Relaxed structures from a DFT study of these cases:
- the reaction N-H* + MoCl5 → N-MoCl4* + HCl at a full inhibitor layer of acetylacetone (enol) (bound by Hacac + NH2* → C5H7O2* + NH3; 3.4 per nm²), less one molecule per cell, on amorphous Si3N4 with 4.3 NH2 and 4.3 NH per nm²
- MoCl5 adsorbed on a full inhibitor layer of acetylacetone (enol) (bound by Hacac + NH2* → C5H7O2* + NH3; 3.4 per nm²), less one molecule per cell, on amorphous Si3N4 with 4.3 NH2 and 4.3 NH per nm²
- the reaction [C5H7O2]* + MoCl5 → Cl* + [C5H7O2]MoCl4 at a full inhibitor layer of acetylacetone (enol) (bound by Hacac + NH2* → C5H7O2* + NH3; 3.4 per nm²), less one molecule per cell, on amorphous Si3N4 with 4.3 NH2 and 4.3 NH per nm²
- the reaction N-H* + MoCl5 → N-MoCl4* + HCl at a full inhibitor layer of acetylacetone (enol) (bound by Hacac + NH2* → C5H7O2* + NH3; 3.4 per nm²) on amorphous Si3N4 with 4.3 NH2 and 4.3 NH per nm²
- the reaction [C5H7O2]* + MoCl5 → Cl* + [C5H7O2]MoCl4 at a full inhibitor layer of acetylacetone (enol) (bound by Hacac + NH2* → C5H7O2* + NH3; 3.4 per nm²) on amorphous Si3N4 with 4.3 NH2 and 4.3 NH per nm²
- MoCl5 adsorbed on a full inhibitor layer of acetylacetone (enol) (bound by Hacac + NH2* → C5H7O2* + NH3; 3.4 per nm²) on amorphous Si3N4 with 4.3 NH2 and 4.3 NH per nm²

They can include metastable forms and reference structures, such as a clean host or a free molecule. Learned potentials proposed many of the starting structures, and made any amorphous part.

A slab (C15Cl5H43MoN43O6Si31, net moment 1 μB), relaxed in r2SCAN+rVV10 with the first 39 atoms held:
144
Lattice="10.7284 0 0 0.5929 10.8538 0 0 0 30" pbc="T T F"
H 2.188 4.547 6
H 5.754 2.33 6.18
H 10.494 4.261 6.169
H 3.997 7.335 6.398
H 6.981 8.052 6.417
H 3.483 2.948 6.589
H 6.258 10.457 6.727
H 5.228 4.859 6.786
Si 1.007 4.577 6.898
H 1.956 8.568 7.009
H 10.335 1.802 7.178
N 3.734 6.919 7.282
Si 5.192 1.868 7.478
N 3.711 2.662 7.536
N 8.811 6.255 7.483
H 2.967 10.382 7.474
N 5.474 0.144 7.553
H 8.732 0.884 7.606
H 11.187 8.916 7.608
N 0.959 6.191 7.706
Si 7.428 7.49 7.714
N 8.138 0.096 7.828
Si 4.791 5.75 7.882
Si 2.231 7.385 7.867
N 10.335 8.554 8.019
N 1.193 3.546 8.275
Si 10.277 6.88 8.401
N 3.258 10.443 8.433
Si 10.619 2.415 8.501
N 6.178 6.616 8.522
Si 6.697 0.455 8.707
N 6.376 2.136 8.839
Si 2.889 3.427 8.774
Si 9.291 9.658 8.783
Si 8.696 4.95 8.914
N 7.897 8.588 8.904
N 9.094 3.269 8.985
N 3.942 4.813 9.137
N 2.371 7.853 9.543
Si 2.264 0.795 9.609
N 0.542 1.133 9.551
Si 3.49 9.26 9.631
Si 7.499 3.026 9.837
N 9.799 5.965 9.788
N 7.276 4.741 9.896
N 3.073 2.263 9.995
N 4.984 8.629 10.008
Si 6.642 8.921 10.041
Si 6.424 6.2 10.217
N 7.108 10.532 10.34
N 9.65 10.521 10.314
Si 3.933 5.096 10.829
N 3.432 10.564 10.798
Si 10.537 0.252 10.886
Si 1.968 7.083 11.114
N 7.037 7.591 11.103
N 5.014 6.289 11.247
N 2.32 5.355 11.337
N 7.806 2.444 11.444
Si 10.037 5.761 11.452
Si 8.429 10.344 11.512
Si 3.682 2.45 11.604
N 4.663 3.788 11.575
Si 4.718 7.95 11.632
N 0.973 9.674 11.608
N 10.527 4.123 11.81
N 11.111 7.062 11.754
N 3.044 8.008 12.142
N 4.753 1.267 12.222
Si 4.398 10.702 12.243
N 10.52 1.361 12.251
Si 9.446 2.767 12.271
H 5.157 3.979 12.445
Si 1.435 4.249 12.372
Si 10.642 8.577 12.439
N 8.963 8.857 12.358
Si 6.469 1.761 12.538
N 8.735 6.035 12.535
Si 7.93 7.513 12.533
N 2.243 2.721 12.574
N 5.284 9.282 12.585
N 7.402 0.384 12.906
Si 2.143 9.367 12.853
Si 1.307 1.386 13.157
H 8.528 5.287 13.186
N 2.953 10.839 13.29
H 5.698 9.252 13.516
H 7.738 10.649 13.694
N 6.199 2.9 13.796
N 9.032 3.156 13.881
O 1.23 4.809 13.948
O 7.029 7.646 13.932
N 0.86 8.826 13.88
H 3.98 4.847 14.024
H 3.308 6.472 13.95
H 7.036 3.334 14.168
H 8.705 2.367 14.424
H 9.737 3.632 14.45
H 5.569 2.596 14.526
C 3.416 5.595 14.594
H 0.944 8.215 14.683
O 0.875 1.655 14.761
H 7.132 5.227 14.949
H 3.273 2.576 14.967
C 2.076 5.058 14.959
O 6.262 10.179 15.086
H 9.583 0.185 15.234
C 7.192 7.328 15.228
H 8.752 5.861 15.252
H 3.705 0.92 15.439
H 3.987 5.865 15.48
C 7.698 5.963 15.525
C 3.113 1.801 15.714
C 1.675 1.415 15.787
C 6.423 9.557 16.146
H 9.383 1.637 16.227
O 10.241 4.023 16.159
C 6.867 8.184 16.231
C 9.467 0.548 16.261
C 1.747 4.829 16.258
H 7.618 5.735 16.585
H 8.586 0.093 16.709
H 3.454 2.148 16.69
C 0.537 4.242 16.806
C 1.218 0.743 16.89
Cl 2.678 8.508 16.852
C 10.672 0.168 17.044
H 2.51 5.089 16.982
H 6.992 7.79 17.231
H 5.489 0.454 17.329
C 6.139 10.23 17.461
Cl 10.42 7.244 17.562
H 1.944 0.512 17.658
H 5.176 9.866 17.839
O 11.103 10.12 17.927
H 6.889 9.978 18.214
C 0.577 3.896 18.272
H 10.472 3.241 18.519
H 1.522 3.433 18.559
Mo 1.257 8.502 18.753
H 0.485 4.819 18.851
Cl 2.341 6.68 19.564
Cl 2.72 9.977 19.821
Cl 10.515 8.694 20.507

A slab (C15Cl5H43MoN43O6Si31, net moment 1 μB), relaxed in r2SCAN+rVV10 with the first 39 atoms held:
144
Lattice="10.7284 0 0 0.5929 10.8538 0 0 0 30" pbc="T T F"
H 2.188 4.547 6
H 5.754 2.33 6.18
H 10.494 4.261 6.169
H 3.997 7.335 6.398
H 6.981 8.052 6.417
H 3.483 2.948 6.589
H 6.258 10.457 6.727
H 5.228 4.859 6.786
Si 1.007 4.577 6.898
H 1.956 8.568 7.009
H 10.335 1.802 7.178
N 3.734 6.919 7.282
Si 5.192 1.868 7.478
N 3.711 2.662 7.536
N 8.811 6.255 7.483
H 2.967 10.382 7.474
N 5.474 0.144 7.553
H 8.732 0.884 7.606
H 11.187 8.916 7.608
N 0.959 6.191 7.706
Si 7.428 7.49 7.714
N 8.138 0.096 7.828
Si 4.791 5.75 7.882
Si 2.231 7.385 7.867
N 10.335 8.554 8.019
N 1.193 3.546 8.275
Si 10.277 6.88 8.401
N 3.258 10.443 8.433
Si 10.619 2.415 8.501
N 6.178 6.616 8.522
Si 6.697 0.455 8.707
N 6.376 2.136 8.839
Si 2.889 3.427 8.774
Si 9.291 9.658 8.783
Si 8.696 4.95 8.914
N 7.897 8.588 8.904
N 9.094 3.269 8.985
N 3.942 4.813 9.137
N 2.371 7.853 9.543
Si 2.263 0.794 9.609
N 0.542 1.133 9.552
Si 3.489 9.26 9.631
Si 7.499 3.026 9.836
N 9.798 5.966 9.789
N 7.277 4.74 9.897
N 3.073 2.263 9.995
N 4.984 8.629 10.008
Si 6.642 8.921 10.041
Si 6.425 6.2 10.217
N 7.108 10.532 10.34
N 9.65 10.52 10.314
Si 3.933 5.096 10.829
N 3.43 10.564 10.799
Si 10.537 0.251 10.886
Si 1.968 7.084 11.114
N 7.037 7.591 11.102
N 5.015 6.289 11.247
N 2.32 5.356 11.338
N 7.806 2.444 11.443
Si 10.036 5.761 11.453
Si 8.429 10.342 11.512
Si 3.683 2.45 11.603
N 4.664 3.788 11.575
Si 4.719 7.95 11.632
N 0.972 9.674 11.61
N 10.526 4.124 11.809
N 11.112 7.061 11.755
N 3.044 8.007 12.143
N 4.753 1.267 12.222
Si 4.396 10.702 12.242
N 10.52 1.361 12.251
Si 9.446 2.767 12.27
H 5.158 3.979 12.445
Si 1.435 4.25 12.37
Si 10.642 8.577 12.441
N 8.963 8.856 12.359
Si 6.469 1.76 12.536
N 8.735 6.035 12.537
Si 7.929 7.513 12.532
N 2.244 2.723 12.574
N 5.283 9.283 12.586
N 7.403 0.383 12.905
Si 2.143 9.367 12.853
Si 1.308 1.387 13.155
H 8.53 5.287 13.189
N 2.952 10.84 13.29
H 5.701 9.254 13.515
H 7.739 10.649 13.694
N 6.2 2.897 13.797
N 9.031 3.156 13.879
O 1.229 4.808 13.947
H 3.312 6.462 13.949
O 7.025 7.65 13.927
N 0.861 8.826 13.881
H 3.98 4.835 14.03
H 7.039 3.326 14.169
H 8.706 2.365 14.421
H 9.735 3.633 14.447
H 5.572 2.587 14.527
C 3.417 5.586 14.595
H 0.944 8.214 14.683
O 0.879 1.661 14.76
H 7.017 5.219 14.888
H 3.279 2.576 14.979
C 2.074 5.053 14.958
O 6.28 10.178 15.095
H 9.582 0.194 15.213
C 7.14 7.306 15.219
H 8.648 5.786 15.268
H 3.702 0.912 15.43
H 3.985 5.858 15.483
C 7.588 5.918 15.503
C 3.116 1.794 15.717
C 1.676 1.417 15.787
C 9.465 0.561 16.239
H 9.389 1.65 16.202
O 10.23 4.039 16.152
C 6.819 8.158 16.228
C 6.42 9.545 16.15
C 1.743 4.823 16.257
H 7.459 5.669 16.554
H 8.577 0.115 16.683
H 3.461 2.126 16.697
C 0.528 4.246 16.801
C 1.212 0.743 16.887
Cl 2.677 8.512 16.85
C 10.663 0.173 17.027
H 2.509 5.074 16.981
H 6.909 7.747 17.225
H 5.51 0.443 17.34
Cl 10.405 7.254 17.477
C 6.16 10.218 17.471
H 1.932 0.506 17.658
H 5.205 9.854 17.869
O 11.083 10.121 17.906
H 6.926 9.964 18.206
C 0.552 3.898 18.267
H 10.496 3.177 18.485
H 1.522 3.517 18.59
Mo 1.215 8.493 18.723
H 0.356 4.808 18.841
Cl 2.28 6.662 19.538
Cl 2.648 9.956 19.838
Cl 10.432 8.644 20.448

A slab (C15H43N43O6Si31), relaxed in r2SCAN+rVV10 with the first 39 atoms held:
138
Lattice="10.7284 0 0 0.5929 10.8538 0 0 0 27.5" pbc="T T F"
H 2.188 4.547 6
H 5.754 2.33 6.18
H 10.494 4.261 6.169
H 3.997 7.335 6.398
H 6.981 8.052 6.417
H 3.483 2.948 6.589
H 6.258 10.457 6.727
H 5.228 4.859 6.786
Si 1.007 4.577 6.898
H 1.956 8.568 7.009
H 10.335 1.802 7.178
N 3.734 6.919 7.282
Si 5.192 1.868 7.478
N 3.711 2.662 7.536
N 8.811 6.255 7.483
H 2.967 10.382 7.474
N 5.474 0.144 7.553
H 8.732 0.884 7.605
H 11.187 8.916 7.608
N 0.959 6.191 7.706
Si 7.428 7.49 7.714
N 8.138 0.096 7.828
Si 4.791 5.75 7.882
Si 2.231 7.385 7.867
N 10.335 8.554 8.019
N 1.193 3.546 8.275
Si 10.277 6.88 8.401
N 3.258 10.443 8.433
Si 10.619 2.415 8.501
N 6.178 6.616 8.522
Si 6.697 0.455 8.707
N 6.376 2.136 8.839
Si 2.889 3.427 8.774
Si 9.291 9.658 8.783
Si 8.696 4.95 8.914
N 7.897 8.588 8.904
N 9.094 3.269 8.985
N 3.942 4.813 9.137
N 2.371 7.853 9.543
N 0.544 1.136 9.55
Si 2.264 0.795 9.614
Si 3.49 9.261 9.631
Si 7.5 3.027 9.841
N 9.784 5.973 9.791
N 7.273 4.739 9.891
N 3.065 2.27 10.008
N 4.984 8.627 10.011
Si 6.642 8.919 10.038
Si 6.426 6.197 10.216
N 7.104 10.531 10.337
N 9.649 10.531 10.304
Si 3.936 5.091 10.828
N 3.427 10.56 10.803
Si 10.531 0.266 10.884
Si 1.967 7.076 11.105
N 7.048 7.584 11.091
N 2.315 5.347 11.312
N 5.017 6.287 11.253
Si 10.02 5.765 11.45
N 7.795 2.459 11.456
Si 8.431 10.35 11.502
Si 3.662 2.45 11.629
N 4.645 3.789 11.605
Si 4.714 7.95 11.631
N 0.972 9.686 11.605
N 11.111 7.058 11.741
N 10.508 4.125 11.804
N 3.043 7.995 12.143
N 4.739 1.267 12.236
N 10.499 1.366 12.246
Si 9.43 2.772 12.293
Si 1.424 4.242 12.336
N 8.973 8.869 12.336
Si 4.383 10.705 12.255
Si 10.646 8.577 12.418
Si 6.463 1.759 12.546
H 5.13 3.985 12.479
N 8.705 6.024 12.536
Si 7.943 7.525 12.515
N 2.218 2.719 12.605
N 5.268 9.282 12.598
Si 2.143 9.363 12.842
N 7.395 0.38 12.89
Si 1.271 1.379 13.197
N 2.94 10.839 13.304
H 8.908 5.614 13.443
H 5.739 9.276 13.5
H 7.781 10.66 13.702
N 6.213 2.866 13.83
H 3.673 6.064 13.769
N 9.071 3.119 13.94
O 1.212 4.919 13.861
O 7.094 7.757 13.922
N 0.873 8.787 13.866
H 7.085 3.245 14.195
H 6.22 5.327 14.27
H 9.68 3.803 14.382
H 9.021 2.301 14.533
H 3.798 4.444 14.458
H 5.612 2.519 14.568
C 3.422 5.455 14.644
H 0.988 8.074 14.574
H 9.617 0.206 14.767
O 0.732 1.616 14.751
C 1.947 5.443 14.827
C 6.718 7.223 15.081
H 7.717 5.365 15.203
C 6.693 5.744 15.159
O 6.41 10.181 15.158
H 3.374 1.482 15.315
O 9.809 5.673 15.364
H 3.918 5.878 15.514
H 9.202 9.899 15.658
C 9.775 10.824 15.733
C 1.342 1.28 15.906
C 1.356 5.957 15.944
H 8.479 0.764 16.015
H 2.651 2.949 15.993
H 6.165 5.405 16.048
C 2.703 1.861 16.093
C 6.391 8.02 16.134
C 10.657 6.04 16.183
C 6.425 9.469 16.167
H 2.013 6.352 16.709
C 0.746 0.51 16.844
C 10.784 10.669 16.841
H 3.113 1.606 17.069
H 6.164 7.511 17.063
H 5.733 0.315 17.464
C 10.227 6.649 17.489
H 10.364 7.736 17.456
C 6.515 10.099 17.532
H 9.173 6.441 17.663
H 1.315 0.336 17.75
O 10.506 9.949 17.798
H 7.529 9.941 17.917
H 5.825 9.634 18.237
H 10.83 6.282 18.322

A slab (C15Cl4H42MoN43O6Si31, net moment 1 μB), relaxed in r2SCAN+rVV10 with the first 39 atoms held:
142
Lattice="10.7284 0 0 0.5929 10.8538 0 0 0 30" pbc="T T F"
H 2.188 4.547 6
H 5.754 2.33 6.18
H 10.494 4.261 6.169
H 3.997 7.335 6.398
H 6.981 8.052 6.417
H 3.483 2.948 6.589
H 6.258 10.457 6.727
H 5.228 4.859 6.786
Si 1.007 4.577 6.898
H 1.956 8.568 7.009
H 10.335 1.802 7.178
N 3.734 6.919 7.282
Si 5.192 1.868 7.478
N 3.711 2.662 7.536
N 8.811 6.255 7.483
H 2.967 10.382 7.474
N 5.474 0.144 7.553
H 8.732 0.884 7.606
H 11.187 8.916 7.608
N 0.959 6.191 7.706
Si 7.428 7.49 7.714
N 8.138 0.096 7.828
Si 4.791 5.75 7.882
Si 2.231 7.385 7.867
N 10.335 8.554 8.019
N 1.193 3.546 8.275
Si 10.277 6.88 8.401
N 3.258 10.443 8.433
Si 10.619 2.415 8.501
N 6.178 6.616 8.522
Si 6.697 0.455 8.707
N 6.376 2.136 8.839
Si 2.889 3.427 8.774
Si 9.291 9.658 8.783
Si 8.696 4.95 8.914
N 7.897 8.588 8.904
N 9.094 3.269 8.985
N 3.942 4.813 9.137
N 2.371 7.853 9.543
Si 2.271 0.799 9.613
N 0.549 1.142 9.551
Si 3.502 9.256 9.627
Si 7.489 3.038 9.822
N 9.786 5.972 9.789
N 7.269 4.74 9.881
N 3.058 2.288 10.024
N 5.002 8.631 10.019
Si 6.661 8.907 10.058
Si 6.426 6.203 10.222
N 7.107 10.532 10.343
N 9.643 10.551 10.304
Si 3.921 5.102 10.828
N 3.459 10.563 10.778
Si 10.542 0.251 10.878
Si 1.957 7.095 11.117
N 7.061 7.57 11.112
N 5.007 6.291 11.237
N 2.303 5.354 11.33
Si 10.009 5.77 11.448
N 7.781 2.484 11.455
Si 8.431 10.342 11.505
Si 3.644 2.471 11.649
N 4.64 3.811 11.647
Si 4.725 7.95 11.631
N 0.985 9.668 11.557
N 10.494 4.102 11.759
N 11.1 7.06 11.763
N 3.055 8.016 12.132
N 4.76 1.283 12.17
Si 9.451 2.744 12.177
Si 4.406 10.719 12.222
N 10.506 1.363 12.252
Si 1.402 4.241 12.34
N 8.945 8.879 12.337
Si 10.636 8.592 12.443
Si 6.443 1.746 12.518
H 5.009 4.106 12.545
N 8.689 5.974 12.528
N 2.207 2.73 12.639
Si 7.946 7.502 12.574
N 5.305 9.298 12.588
Si 2.162 9.399 12.825
N 7.411 0.406 12.893
N 2.383 0.02 13.233
Si 1.296 1.358 13.237
H 8.984 5.706 13.469
H 5.469 9.213 13.583
H 7.883 10.715 13.74
N 0.888 8.889 13.819
N 9.051 3.046 13.929
O 1.045 4.87 13.853
H 3.26 6.57 13.856
O 6.909 7.423 13.888
N 6.209 2.719 13.961
H 8.091 3.385 14.06
H 3.632 4.855 14.127
H 9.639 3.765 14.417
H 9.103 2.186 14.483
C 3.161 5.739 14.56
H 0.962 8.276 14.611
O 9.534 7.611 14.653
O 0.691 1.463 14.767
C 1.732 5.477 14.812
H 4.632 7.965 15.042
C 6.788 7.972 15.099
O 9.667 5.012 15.536
H 3.664 5.976 15.487
Cl 4.917 0.313 15.582
Mo 5.912 2.44 15.646
C 9.16 8.376 15.554
O 2.814 9.259 15.566
C 5.464 7.771 15.714
C 7.774 8.593 15.799
C 1.114 5.838 15.972
H 5.425 6.718 16.018
H 10.478 9.964 15.978
C 1.011 1.39 16.078
Cl 3.8 3.173 16.323
H 0.998 3.477 16.341
C 10.462 5.581 16.292
Cl 7.835 1.301 16.423
C 10.14 9.049 16.472
H 5.355 8.392 16.598
H 11.017 8.425 16.63
C 2.67 9.883 16.607
H 10.186 2.696 16.701
Cl 6.746 4.349 16.721
H 1.734 6.309 16.722
H 7.48 9.112 16.699
C 1.579 0.386 16.795
C 0.542 2.601 16.797
H 9.687 9.325 17.423
H 9 6.436 17.589
C 9.977 5.957 17.668
H 1.637 0.67 17.839
H 3.264 8.166 17.761
H 0.806 2.576 17.852
C 3.019 9.213 17.925
H 9.819 5.03 18.227
H 10.672 6.59 18.219
H 3.88 9.719 18.373
H 2.196 9.297 18.639

A slab (C15H43N43O6Si31), relaxed in r2SCAN+rVV10 with the first 39 atoms held:
138
Lattice="10.7284 0 0 0.5929 10.8538 0 0 0 27.5" pbc="T T F"
H 2.188 4.547 6
H 5.754 2.33 6.18
H 10.494 4.261 6.169
H 3.997 7.335 6.398
H 6.981 8.052 6.417
H 3.483 2.948 6.589
H 6.258 10.457 6.727
H 5.228 4.859 6.786
Si 1.007 4.577 6.898
H 1.956 8.568 7.009
H 10.335 1.802 7.178
N 3.734 6.919 7.282
Si 5.192 1.868 7.478
N 3.711 2.662 7.536
N 8.811 6.255 7.483
H 2.967 10.382 7.474
N 5.474 0.144 7.553
H 8.732 0.884 7.605
H 11.187 8.916 7.608
N 0.959 6.191 7.706
Si 7.428 7.49 7.714
N 8.138 0.096 7.828
Si 4.791 5.75 7.882
Si 2.231 7.385 7.867
N 10.335 8.554 8.019
N 1.193 3.546 8.275
Si 10.277 6.88 8.401
N 3.258 10.443 8.433
Si 10.619 2.415 8.501
N 6.178 6.616 8.522
Si 6.697 0.455 8.707
N 6.376 2.136 8.839
Si 2.889 3.427 8.774
Si 9.291 9.658 8.783
Si 8.696 4.95 8.914
N 7.897 8.588 8.904
N 9.094 3.269 8.985
N 3.942 4.813 9.137
N 2.371 7.853 9.543
N 0.547 1.138 9.549
Si 2.266 0.796 9.613
Si 3.491 9.26 9.63
Si 7.498 3.025 9.842
N 9.782 5.975 9.792
N 7.274 4.739 9.893
N 3.068 2.27 10.008
N 4.986 8.625 10.007
Si 6.644 8.92 10.039
Si 6.426 6.197 10.217
N 7.106 10.533 10.337
N 9.651 10.54 10.3
Si 3.935 5.091 10.829
N 3.432 10.561 10.802
Si 10.534 0.266 10.882
Si 1.968 7.076 11.105
N 7.044 7.586 11.098
N 2.314 5.347 11.313
N 5.016 6.286 11.251
N 7.792 2.453 11.456
Si 10.017 5.765 11.451
Si 8.435 10.358 11.5
Si 3.662 2.45 11.628
N 4.645 3.789 11.605
Si 4.716 7.95 11.628
N 0.977 9.684 11.598
N 11.112 7.057 11.743
N 10.502 4.123 11.8
N 3.044 7.997 12.141
N 4.739 1.268 12.238
N 10.498 1.363 12.246
Si 9.428 2.768 12.291
Si 1.418 4.241 12.332
N 8.979 8.875 12.32
Si 4.382 10.707 12.255
Si 10.649 8.579 12.412
H 5.129 3.983 12.48
N 8.707 6.031 12.544
Si 7.951 7.536 12.516
Si 6.463 1.756 12.551
N 2.215 2.719 12.6
N 5.267 9.283 12.593
Si 2.144 9.366 12.84
N 7.395 0.376 12.896
Si 1.269 1.381 13.197
N 2.939 10.84 13.302
H 8.919 5.629 13.454
H 5.768 9.286 13.477
H 7.78 10.65 13.703
N 6.212 2.867 13.832
H 3.615 6.152 13.779
N 9.064 3.104 13.936
O 1.19 4.916 13.855
O 7.149 7.813 13.947
N 0.868 8.799 13.862
H 7.085 3.245 14.194
H 6.268 5.341 14.161
H 9.67 3.782 14.389
H 3.781 4.5 14.378
H 9.005 2.279 14.518
H 5.618 2.515 14.573
C 3.39 5.493 14.623
H 0.965 8.108 14.594
O 0.749 1.622 14.757
C 1.92 5.442 14.824
H 9.604 0.039 14.872
C 6.622 7.245 15.027
C 6.651 5.767 15.089
H 3.436 1.66 15.233
H 7.686 5.432 15.208
O 6.346 10.21 15.154
O 9.78 5.606 15.386
H 3.891 5.878 15.508
C 9.305 0.003 15.919
C 1.439 1.317 15.879
H 2.62 3.079 15.905
H 6.07 5.392 15.928
C 2.756 2.002 16.021
C 1.326 5.915 15.957
C 6.111 8.013 16.031
C 6.079 9.458 16.096
H 9.115 10.112 16.052
H 8.912 0.988 16.194
C 10.63 5.936 16.22
H 1.98 6.303 16.728
C 0.961 0.466 16.81
C 11.058 10.522 16.816
H 5.747 7.478 16.899
H 3.204 1.798 16.99
H 5.117 0.271 17.383
C 5.686 10.039 17.432
C 10.207 6.42 17.577
H 10.38 7.5 17.644
O 10.97 9.595 17.617
H 1.6 0.278 17.665
H 9.148 6.217 17.727
H 4.683 9.703 17.709
H 6.369 9.69 18.21
H 10.798 5.952 18.366

A slab (C15Cl5H43MoN43O6Si31, net moment 1 μB), relaxed in r2SCAN+rVV10 with the first 39 atoms held:
144
Lattice="10.7284 0 0 0.5929 10.8538 0 0 0 30" pbc="T T F"
H 2.188 4.547 6
H 5.754 2.33 6.18
H 10.494 4.261 6.169
H 3.997 7.335 6.398
H 6.981 8.052 6.417
H 3.483 2.948 6.589
H 6.258 10.457 6.727
H 5.228 4.859 6.786
Si 1.007 4.577 6.898
H 1.956 8.568 7.009
H 10.335 1.802 7.178
N 3.734 6.919 7.282
Si 5.192 1.868 7.478
N 3.711 2.662 7.536
N 8.811 6.255 7.483
H 2.967 10.382 7.474
N 5.474 0.144 7.553
H 8.732 0.884 7.606
H 11.187 8.916 7.608
N 0.959 6.191 7.706
Si 7.428 7.49 7.714
N 8.138 0.096 7.828
Si 4.791 5.75 7.882
Si 2.231 7.385 7.867
N 10.335 8.554 8.019
N 1.193 3.546 8.275
Si 10.277 6.88 8.401
N 3.258 10.443 8.433
Si 10.619 2.415 8.501
N 6.178 6.616 8.522
Si 6.697 0.455 8.707
N 6.376 2.136 8.839
Si 2.889 3.427 8.774
Si 9.291 9.658 8.783
Si 8.696 4.95 8.914
N 7.897 8.588 8.904
N 9.094 3.269 8.985
N 3.942 4.813 9.137
N 2.371 7.853 9.543
Si 2.261 0.793 9.617
N 0.54 1.137 9.564
Si 3.489 9.26 9.635
Si 7.5 3.027 9.836
N 9.785 5.972 9.788
N 7.272 4.74 9.888
N 3.068 2.265 10.002
N 4.984 8.632 10.018
Si 6.643 8.92 10.039
Si 6.424 6.197 10.217
N 7.109 10.531 10.341
N 9.651 10.517 10.313
Si 3.936 5.093 10.826
N 3.421 10.56 10.812
Si 10.531 0.254 10.895
Si 1.967 7.076 11.105
N 7.039 7.589 11.097
N 5.014 6.288 11.249
N 2.313 5.346 11.296
N 7.803 2.452 11.442
Si 10.018 5.76 11.446
Si 8.432 10.34 11.513
Si 3.681 2.447 11.613
N 4.651 3.791 11.592
Si 4.722 7.949 11.64
N 0.962 9.677 11.625
N 11.108 7.054 11.736
N 10.505 4.112 11.784
N 3.045 7.994 12.144
N 4.747 1.261 12.226
N 10.509 1.362 12.272
Si 9.422 2.773 12.28
Si 1.421 4.245 12.314
Si 4.383 10.706 12.265
Si 10.636 8.562 12.434
N 8.959 8.856 12.363
Si 6.472 1.758 12.542
H 5.147 3.974 12.465
N 8.704 6.013 12.525
Si 7.927 7.507 12.528
N 2.228 2.722 12.582
N 5.258 9.283 12.62
N 7.421 0.392 12.891
Si 2.136 9.348 12.853
Si 1.304 1.385 13.16
N 2.92 10.838 13.31
H 8.873 5.575 13.426
H 5.778 9.274 13.496
H 7.817 10.685 13.717
N 6.203 2.892 13.789
O 1.19 4.933 13.816
H 3.691 5.962 13.829
N 9.031 3.138 13.909
O 7.013 7.636 13.899
N 0.874 8.76 13.877
H 7.047 3.326 14.145
H 9.63 3.804 14.383
H 6.121 5.293 14.439
H 8.847 2.35 14.516
H 5.571 2.602 14.524
H 3.741 4.318 14.483
H 0.975 8.041 14.583
C 3.399 5.339 14.681
C 1.924 5.357 14.836
C 6.808 7.168 15.136
O 6.7 10.095 15.095
Cl 0.749 1.884 15.194
H 7.704 5.255 15.226
C 6.705 5.696 15.265
O 9.783 5.628 15.366
H 3.889 5.706 15.58
H 9.408 9.45 15.717
Cl 3.991 1.29 15.918
C 1.321 5.721 15.999
H 10.872 10.391 15.957
H 6.251 5.413 16.214
C 6.669 8.008 16.194
C 6.719 9.456 16.153
C 10.632 5.608 16.263
C 9.993 10.005 16.457
H 3.937 8.297 16.668
H 1.974 5.946 16.828
H 9.372 10.821 16.826
O 2.276 10.308 16.962
H 6.552 7.544 17.165
H 6.411 0.359 17.329
Mo 2.16 1.237 17.32
C 2.134 9.081 17.465
C 6.761 10.162 17.473
C 3.422 8.347 17.633
C 10.301 9.052 17.577
H 9.605 4.494 17.736
C 10.194 5.413 17.69
Cl 2.636 3.441 17.812
C 0.933 8.557 17.8
H 5.774 10.114 17.939
H 9.549 6.24 17.993
H 3.252 7.34 18.007
H 7.474 9.679 18.141
H 0.966 7.62 18.343
O 9.402 8.569 18.256
H 4.078 8.876 18.324
Cl 0.105 1.55 18.386
H 0.298 5.32 18.385
Cl 3.183 0.537 19.233

A molecule (C5Cl4H7MoO2, net moment 1 μB), relaxed in r2SCAN+rVV10:
19
C5Cl4H7MoO2
C -1.96 -0.371 1.737
C -1.107 -0.775 0.563
O -1.484 -1.603 -0.243
C 0.212 -0.109 0.418
C 1.176 -0.526 -0.568
C 1.236 -1.815 -1.276
O 1.964 0.415 -0.886
H -2.431 -1.259 2.155
H -2.756 0.282 1.371
H -1.404 0.167 2.503
H 0.681 0.217 1.347
H 2.165 -1.892 -1.836
H 1.091 -2.65 -0.591
H 0.382 -1.838 -1.96
Mo 0.562 1.968 -0.486
Cl 1.904 3.187 -1.827
Cl -0.715 1.217 -2.279
Cl 1.781 2.548 1.407
Cl -1.297 2.837 0.452

A molecule (C5Cl4H7MoO2, net moment 1 μB), relaxed in r2SCAN+rVV10:
19
C5Cl4H7MoO2
C -2.537 -0.697 0.992
C -1.227 -0.27 0.425
O -1.242 0.836 -0.216
C -0.071 -1.032 0.576
C 1.143 -0.676 -0.011
C 2.356 -1.533 0.1
O 1.29 0.399 -0.686
H -3.279 -0.738 0.194
H -2.876 0.057 1.706
H -2.471 -1.663 1.485
H -0.129 -1.96 1.124
H 2.725 -1.767 -0.9
H 3.142 -0.97 0.607
H 2.157 -2.452 0.644
Mo 0.156 2.028 -1.032
Cl 1.954 3.118 -1.868
Cl -0.397 1.038 -3.062
Cl 0.659 2.585 1.18
Cl -1.353 3.698 -1.26
